Relaxed point defects in VTi15Si8 (P-3m1)

Each is one defect in a periodic cell, named by the atoms that it adds and removes. Nearby atoms may have rearranged, and its site needn't be the most stable one. Unless it was free, the lattice is the bulk crystal's, which may come from another functional.

One interstitial O atom (OSi16Ti30V2, net moment 1.2 μB), relaxed in r2SCAN with the lattice free:
49
Lattice="4.4016 -7.6238 0 -0.0012 -0.0007 10.5964 -0.0988 -15.3045 -10.5954" pbc="T T T"
Ti 0.063 -15.223 -7.786
Si 4.323 -17.846 -6.62
Ti 2.119 -16.572 -6.598
Si 2.171 -14.006 -6.621
Ti -0.077 -12.769 -6.598
V -0.077 -15.304 -5.264
Ti 2.154 -11.475 -5.3
Ti -0.047 -7.663 -5.3
Si 4.316 -20.402 -3.976
Ti 4.331 -17.842 -3.984
Si 2.106 -16.575 -3.976
Ti 2.14 -14.024 -4.016
Ti -0.09 -15.311 -2.717
Ti 4.349 -15.288 -2.663
Ti 2.15 -11.48 -2.663
Si 2.168 -14.008 -1.361
Ti 2.149 -8.937 -1.366
Si 4.319 -17.848 -1.345
Ti 2.107 -16.567 -1.307
Ti -0.079 -12.781 -1.307
Si 4.384 -10.17 -1.342
Si 2.198 -6.384 -1.342
Ti -0.027 -5.11 -1.334
V 0.118 -15.192 -0.154
Ti 2.165 -11.437 -0.008
Ti -0.009 -7.672 -0.008
Ti 2.171 -3.841 -0.004
Ti 4.207 -17.913 1.302
Si 2.105 -16.561 1.327
Ti 2.17 -14.007 1.294
Si -0.074 -12.786 1.327
Ti 4.317 -10.076 1.297
Si 1.896 -9.083 1.344
O 3.458 -8.181 1.273
Ti 2.246 -6.489 1.297
Si 0.006 -5.091 1.318
Ti 2.166 -11.44 2.649
Ti -0.011 -7.67 2.649
Ti 2.171 -3.841 2.637
Si 4.383 -10.156 3.96
Si 2.21 -6.392 3.96
Ti -0.02 -5.106 3.98
Ti 2.15 -8.936 4.055
Ti 2.199 -3.825 5.292
Ti 4.382 -10.178 6.584
Si 2.165 -8.927 6.626
Ti 2.19 -6.382 6.584
Si -0.026 -5.11 6.614
Ti 2.194 -3.828 7.936
